Relaxed structures: P42/mnm MnO2(100) on Pm-3m BaSnO3(100)

4 cells of MnO2(100) on 3 of BaSnO3(100), with [001] along [011]; the film is strained by +1.9% and −0.2% in the plane and −1.2% along its normal. The learned potential PET-MAD placed the film on the substrate, for up to three pairs of terminations. DFT then relaxed up to 6 Å on each side of the interface, with the rest of the substrate held and the rest of the film rigid, and the same atoms of each slab alone.

The interface (15 Ba, 40 Mn, 125 O and 15 Sn atoms), relaxed in r2SCAN+rVV10:
195
Lattice="4.1233 4.1233 0 -8.2465 4.1233 0 0 0 56" pbc="T T F"
O -2.065 2.06 7.082
O 2.059 2.06 7.082
O -2.065 6.183 7.082
Ba -8.245 4.122 7.207
Ba -4.122 4.122 7.207
Ba 0.001 4.122 7.207
Sn -2.063 2.059 9.121
O 0 2.06 9.143
Sn 2.06 2.059 9.121
O -6.184 4.122 9.143
O -2.061 4.122 9.143
O 2.062 4.122 9.143
O -4.123 6.183 9.143
Sn -2.063 6.183 9.121
O 0 6.183 9.143
O -2.063 2.062 11.192
O 2.061 2.062 11.192
Ba -4.126 4.12 11.221
Ba -0.002 4.12 11.221
Ba 4.121 4.12 11.221
O -2.063 6.185 11.192
O -4.123 2.062 13.255
Sn -2.062 2.062 13.255
O 0 2.062 13.255
Sn 2.062 2.062 13.255
O -6.185 4.123 13.255
O -2.062 4.123 13.255
O 2.062 4.123 13.255
O -4.123 6.185 13.255
Sn -2.062 6.185 13.255
Ba 0 0 15.317
O -2.062 2.062 15.317
O 2.062 2.062 15.317
Ba -4.123 4.123 15.317
Ba 0 4.123 15.317
O -2.062 6.185 15.317
O -4.123 2.062 17.379
Sn -2.062 2.062 17.379
O 0 2.062 17.379
Sn 2.062 2.062 17.379
O -6.185 4.123 17.379
O -2.062 4.123 17.379
O 2.062 4.123 17.379
O -4.123 6.185 17.379
Sn -2.062 6.185 17.379
Ba 0 0 19.44
O -2.062 2.062 19.44
O 2.062 2.062 19.44
Ba -4.123 4.123 19.44
Ba 0 4.123 19.44
O -2.062 6.185 19.44
O -4.108 2.054 21.475
Sn -2.072 2.074 21.496
O -0.026 2.078 21.506
O -6.173 4.104 21.522
O -2.052 4.111 21.475
O 2.048 4.151 21.506
Sn -6.183 6.185 21.486
O -4.102 6.176 21.522
Sn -2.038 6.163 21.556
Ba 0 0.004 23.534
O 1.998 2.128 23.47
Ba -4.126 4.131 23.568
Ba 0.03 4.096 23.608
O -2.211 2.214 23.71
O -1.849 5.977 23.675
O -6.179 4.125 25.201
O -4.119 6.187 25.201
O 0.05 2.049 25.508
O 2.08 4.076 25.508
Sn -6.139 6.144 25.497
Sn -1.945 1.946 25.694
Sn -2.2 6.331 25.804
O -4.292 2.238 26.418
O -2.229 4.311 26.426
O -5.54 5.552 27.423
O -3.333 7.469 27.497
O -2.017 2.031 27.66
O 0.022 4.116 27.671
Mn -1.678 3.83 28.204
Mn 0.308 5.815 28.205
Mn -6.942 4.865 28.463
Mn -4.853 6.954 28.462
O -1.44 5.578 28.93
O -3.472 3.486 29.002
O -0.368 0.38 29.193
O 1.683 2.453 29.199
O -5.987 3.95 29.638
O -3.936 6.001 29.637
O -0.887 2.961 29.752
O 1.176 5.025 29.752
Mn -4.296 4.31 30.427
Mn -1.301 1.315 30.546
Mn 0.775 3.362 30.538
Mn -2.264 6.402 30.454
O -4.765 2.704 31.279
O -2.689 4.779 31.279
O 0.357 1.715 31.385
O 2.422 3.781 31.385
O -2.226 2.24 31.843
O -0.161 4.299 31.847
O -5.289 5.304 31.798
O -3.224 7.362 31.789
Mn -1.765 3.844 32.668
Mn -6.919 4.875 32.668
Mn 0.296 5.906 32.668
Mn -4.858 6.937 32.668
O -0.269 0.278 33.57
O 1.793 2.34 33.57
O -3.361 3.371 33.57
O -1.299 5.432 33.57
O -0.784 2.856 33.93
O -5.938 3.887 33.93
O 1.277 4.918 33.93
O -3.877 5.949 33.93
Mn -1.25 1.268 34.831
Mn 0.812 3.33 34.831
Mn -4.342 4.361 34.831
Mn -2.28 6.422 34.831
O 0.346 1.744 35.733
O -4.808 2.775 35.733
O 2.407 3.806 35.733
O -2.747 4.836 35.733
O -2.231 2.26 36.092
O -0.169 4.322 36.092
O -5.324 5.353 36.092
O -3.262 7.414 36.092
Mn -1.765 3.844 36.994
Mn -6.919 4.875 36.994
Mn 0.296 5.906 36.994
Mn -4.858 6.937 36.994
O -0.269 0.278 37.896
O 1.793 2.34 37.896
O -3.361 3.371 37.896
O -1.299 5.432 37.896
O -0.784 2.856 38.257
O -5.938 3.887 38.257
O 1.277 4.918 38.257
O -3.877 5.949 38.257
Mn -1.25 1.268 39.157
Mn 0.812 3.33 39.157
Mn -4.342 4.361 39.157
Mn -2.28 6.422 39.157
O 0.346 1.744 40.06
O -4.808 2.775 40.06
O 2.407 3.806 40.06
O -2.747 4.836 40.06
O -2.231 2.26 40.418
O -0.169 4.322 40.418
O -5.324 5.353 40.418
O -3.262 7.414 40.418
Mn -1.765 3.844 41.321
Mn -6.919 4.875 41.321
Mn 0.296 5.906 41.321
Mn -4.858 6.937 41.321
O -0.269 0.278 42.223
O 1.793 2.34 42.223
O -3.361 3.371 42.223
O -1.299 5.432 42.223
O -0.784 2.856 42.583
O -5.938 3.887 42.583
O 1.277 4.918 42.583
O -3.877 5.949 42.583
Mn -1.25 1.268 43.484
Mn 0.812 3.33 43.484
Mn -4.342 4.361 43.484
Mn -2.28 6.422 43.484
O 0.363 1.716 44.359
O -4.791 2.746 44.359
O 2.425 3.777 44.359
O -2.73 4.808 44.359
O -2.209 2.227 44.807
O -0.147 4.288 44.807
O -5.301 5.319 44.807
O -3.24 7.381 44.807
Mn -1.772 3.849 45.67
Mn -6.926 4.879 45.67
Mn 0.29 5.91 45.67
Mn -4.864 6.941 45.67
O -0.344 0.359 46.497
O 1.717 2.421 46.497
O -3.437 3.452 46.497
O -1.375 5.514 46.497
O -0.918 2.997 47.078
O -6.072 4.028 47.078
O 1.144 5.059 47.078
O -4.01 6.089 47.078
Mn -1.197 1.209 47.868
Mn 0.865 3.271 47.868
Mn -4.289 4.301 47.868
Mn -2.228 6.363 47.868
O 0.192 1.882 48.838
O -4.962 2.912 48.838
O 2.254 3.943 48.838
O -2.9 4.974 48.838

The strained slab of P42/mnm MnO2(100) alone (40 Mn and 80 O atoms), relaxed in r2SCAN+rVV10:
120
Lattice="4.1233 4.1233 0 -8.2465 4.1233 0 0 0 34.56" pbc="T T F"
O -2.325 2.341 6.64
O -0.264 4.403 6.64
O -5.418 5.434 6.64
O -3.356 7.496 6.639
Mn -1.713 3.791 7.564
Mn -6.867 4.821 7.564
Mn 0.349 5.852 7.564
Mn -4.806 6.883 7.564
O -0.369 0.384 8.324
O 1.693 2.446 8.324
O -3.461 3.477 8.324
O -1.399 5.538 8.324
O -0.834 2.912 8.858
O -5.988 3.942 8.858
O 1.228 4.973 8.858
O -3.926 6.004 8.858
Mn -1.237 1.253 9.692
Mn 0.825 3.315 9.692
Mn -4.33 4.346 9.692
Mn -2.268 6.407 9.692
O 0.376 1.701 10.546
O -4.778 2.732 10.546
O 2.438 3.763 10.546
O -2.716 4.794 10.546
O -2.208 2.225 11.009
O -0.146 4.286 11.009
O -5.3 5.317 11.009
O -3.239 7.379 11.009
Mn -1.752 3.833 11.872
Mn -6.906 4.863 11.872
Mn 0.31 5.894 11.872
Mn -4.844 6.925 11.872
O -0.255 0.267 12.774
O 1.806 2.328 12.774
O -3.348 3.359 12.774
O -1.286 5.421 12.774
O -0.771 2.845 13.134
O -5.925 3.876 13.134
O 1.291 4.906 13.134
O -3.863 5.937 13.134
Mn -1.236 1.257 14.035
Mn 0.825 3.318 14.035
Mn -4.329 4.349 14.035
Mn -2.267 6.411 14.035
O 0.359 1.732 14.938
O -4.795 2.763 14.938
O 2.421 3.794 14.938
O -2.733 4.825 14.938
O -2.218 2.249 15.296
O -0.156 4.31 15.296
O -5.31 5.341 15.296
O -3.249 7.403 15.296
Mn -1.752 3.833 16.198
Mn -6.906 4.863 16.198
Mn 0.31 5.894 16.198
Mn -4.844 6.925 16.198
O -0.255 0.267 17.1
O 1.806 2.328 17.1
O -3.348 3.359 17.1
O -1.286 5.421 17.1
O -0.771 2.845 17.461
O -5.925 3.876 17.461
O 1.291 4.906 17.461
O -3.863 5.937 17.461
Mn -1.236 1.257 18.361
Mn 0.825 3.318 18.361
Mn -4.329 4.349 18.361
Mn -2.267 6.411 18.361
O 0.359 1.732 19.264
O -4.795 2.763 19.264
O 2.421 3.794 19.264
O -2.733 4.825 19.264
O -2.218 2.249 19.623
O -0.156 4.31 19.623
O -5.31 5.341 19.623
O -3.249 7.403 19.623
Mn -1.752 3.833 20.525
Mn -6.906 4.863 20.525
Mn 0.31 5.894 20.525
Mn -4.844 6.925 20.525
O -0.255 0.267 21.427
O 1.806 2.328 21.427
O -3.348 3.359 21.427
O -1.286 5.421 21.427
O -0.771 2.845 21.787
O -5.925 3.876 21.787
O 1.291 4.906 21.787
O -3.863 5.937 21.787
Mn -1.236 1.257 22.688
Mn 0.825 3.318 22.688
Mn -4.329 4.349 22.688
Mn -2.267 6.411 22.688
O 0.376 1.704 23.563
O -4.778 2.735 23.563
O 2.438 3.766 23.563
O -2.716 4.796 23.563
O -2.195 2.215 24.012
O -0.134 4.277 24.012
O -5.288 5.308 24.012
O -3.226 7.369 24.012
Mn -1.758 3.837 24.874
Mn -6.913 4.868 24.874
Mn 0.303 5.899 24.874
Mn -4.851 6.929 24.874
O -0.331 0.348 25.701
O 1.731 2.41 25.701
O -3.424 3.44 25.701
O -1.362 5.502 25.701
O -0.904 2.985 26.282
O -6.058 4.016 26.282
O 1.157 5.047 26.282
O -3.997 6.078 26.282
Mn -1.183 1.197 27.072
Mn 0.878 3.259 27.072
Mn -4.276 4.29 27.072
Mn -2.214 6.352 27.072
O 0.206 1.87 28.042
O -4.948 2.901 28.042
O 2.268 3.932 28.042
O -2.887 4.963 28.042

The interface (15 Ba, 40 Mn, 125 O and 15 Sn atoms), relaxed in r2SCAN+rVV10:
195
Lattice="4.1233 4.1233 0 -8.2465 4.1233 0 0 0 56" pbc="T T F"
O -0.001 2.059 6.642
O -6.182 4.122 6.642
O -2.059 4.122 6.642
O 2.064 4.122 6.642
O -4.124 6.182 6.642
O -0.001 6.182 6.642
Sn -2.063 2.06 6.661
Sn 2.06 2.06 6.661
Sn -2.063 6.184 6.661
Ba -4.125 4.12 8.633
Ba -0.002 4.12 8.633
Ba -4.125 8.243 8.633
O -2.062 2.061 8.687
O 2.062 2.061 8.687
O -2.062 6.184 8.687
O -4.123 2.061 10.743
Sn -2.061 2.06 10.749
O 0.001 2.061 10.743
O -6.183 4.122 10.744
O -2.059 4.122 10.744
O 2.064 4.122 10.744
Sn -6.184 6.183 10.749
O -4.122 6.184 10.743
Sn -2.061 6.183 10.749
Ba 0 0 12.803
O -2.062 2.062 12.803
O 2.062 2.062 12.803
Ba -4.123 4.123 12.803
Ba 0 4.123 12.803
O -2.062 6.185 12.803
O -4.123 2.062 14.865
Sn -2.062 2.062 14.865
O 0 2.062 14.865
Sn 2.062 2.062 14.865
O -6.185 4.123 14.865
O -2.062 4.123 14.865
O 2.062 4.123 14.865
O -4.123 6.185 14.865
Sn -2.062 6.185 14.865
Ba 0 0 16.927
O -2.062 2.062 16.927
O 2.062 2.062 16.927
Ba -4.123 4.123 16.927
Ba 0 4.123 16.927
O -2.062 6.185 16.927
O -4.123 2.062 18.988
Sn -2.062 2.062 18.988
O 0 2.062 18.988
Sn 2.062 2.062 18.988
O -6.185 4.123 18.988
O -2.062 4.123 18.988
O 2.062 4.123 18.988
O -4.123 6.185 18.988
Sn -2.062 6.185 18.988
O -2.057 2.057 21.047
Ba -4.126 4.126 21.072
Ba 0.002 4.121 21.064
O -6.176 6.175 21.062
O -2.076 6.199 21.058
Ba -4.122 8.245 21.07
Sn -2.067 2.067 23.122
O -0.003 2.052 23.118
Sn 2.06 2.063 23.148
O -2.06 4.122 23.084
O 2.07 4.125 23.117
Sn -2.054 6.177 23.142
O 0.001 6.183 23.084
O -6.189 4.12 23.17
O -4.121 6.189 23.168
O -2.081 2.078 25.142
O 2.039 2.084 25.177
Ba 0.025 4.097 25.224
O -2.006 6.127 25.164
Ba -4.115 8.238 25.21
Ba -4.174 4.174 25.298
O -0.904 3.025 27.741
O -6.113 4.04 27.702
O 1.086 5.015 27.741
O -4.051 6.1 27.703
Mn -2.359 2.347 28.728
Mn -5.464 5.451 28.731
Mn -3.371 7.482 28.749
Mn -0.284 4.395 28.787
O -2.023 4.061 29.521
O -7.175 5.091 29.511
O 0.05 6.134 29.521
O -5.103 7.163 29.511
O -1.432 1.42 30.045
O 0.62 3.49 30.045
O -4.541 4.528 30.019
O -2.469 6.579 30.035
Mn 0.197 1.838 30.895
Mn -4.951 2.883 30.891
Mn 2.272 3.913 30.895
Mn -2.896 4.939 30.891
O -0.244 0.232 31.747
O 1.816 2.294 31.744
O -3.345 3.333 31.745
O -1.278 5.389 31.739
O -0.771 2.818 32.196
O -5.925 3.851 32.194
O 1.293 4.882 32.196
O -3.863 5.913 32.194
Mn -2.376 2.366 33.059
Mn -0.314 4.428 33.059
Mn -5.468 5.458 33.059
Mn -3.406 7.52 33.059
O -1.91 3.954 33.961
O -7.064 4.985 33.961
O 0.152 6.016 33.961
O -5.002 7.047 33.961
O -1.395 1.378 34.322
O 0.667 3.44 34.322
O -4.487 4.471 34.322
O -2.426 6.532 34.322
Mn 0.201 1.852 35.222
Mn -4.952 2.883 35.222
Mn 2.263 3.913 35.222
Mn -2.891 4.944 35.222
O -0.265 0.266 36.125
O 1.797 2.328 36.125
O -3.357 3.358 36.125
O -1.296 5.42 36.125
O -0.78 2.844 36.483
O -5.934 3.875 36.483
O 1.282 4.905 36.483
O -3.872 5.936 36.483
Mn -2.376 2.366 37.386
Mn -0.314 4.428 37.386
Mn -5.468 5.458 37.386
Mn -3.406 7.52 37.386
O -1.91 3.954 38.287
O -7.064 4.985 38.287
O 0.152 6.016 38.287
O -5.002 7.047 38.287
O -1.395 1.378 38.648
O 0.667 3.44 38.648
O -4.487 4.471 38.648
O -2.426 6.532 38.648
Mn 0.201 1.852 39.549
Mn -4.952 2.883 39.549
Mn 2.263 3.913 39.549
Mn -2.891 4.944 39.549
O -0.265 0.266 40.451
O 1.797 2.328 40.451
O -3.357 3.358 40.451
O -1.296 5.42 40.451
O -0.78 2.844 40.81
O -5.934 3.875 40.81
O 1.282 4.905 40.81
O -3.872 5.936 40.81
Mn -2.376 2.366 41.712
Mn -0.314 4.428 41.712
Mn -5.468 5.458 41.712
Mn -3.406 7.52 41.712
O -1.91 3.954 42.614
O -7.064 4.985 42.614
O 0.152 6.016 42.614
O -5.002 7.047 42.614
O -1.395 1.378 42.975
O 0.667 3.44 42.975
O -4.487 4.471 42.975
O -2.426 6.532 42.975
Mn 0.201 1.852 43.875
Mn -4.952 2.883 43.875
Mn 2.263 3.913 43.875
Mn -2.891 4.944 43.875
O -0.248 0.237 44.75
O 1.814 2.299 44.75
O -3.34 3.33 44.75
O -1.278 5.392 44.75
O -0.758 2.81 45.199
O -5.912 3.841 45.199
O 1.304 4.872 45.199
O -3.85 5.903 45.199
Mn -2.382 2.37 46.061
Mn -0.321 4.432 46.061
Mn -5.475 5.463 46.061
Mn -3.413 7.524 46.061
O -1.986 4.035 46.889
O -7.14 5.066 46.889
O 0.076 6.097 46.889
O -5.078 7.128 46.889
O -1.528 1.519 47.469
O 0.534 3.58 47.469
O -4.62 4.611 47.469
O -2.559 6.673 47.469
Mn 0.254 1.793 48.26
Mn -4.9 2.823 48.26
Mn 2.316 3.854 48.26
Mn -2.838 4.885 48.26
O -0.418 0.404 49.23
O 1.644 2.465 49.23
O -3.51 3.496 49.23
O -1.449 5.558 49.23
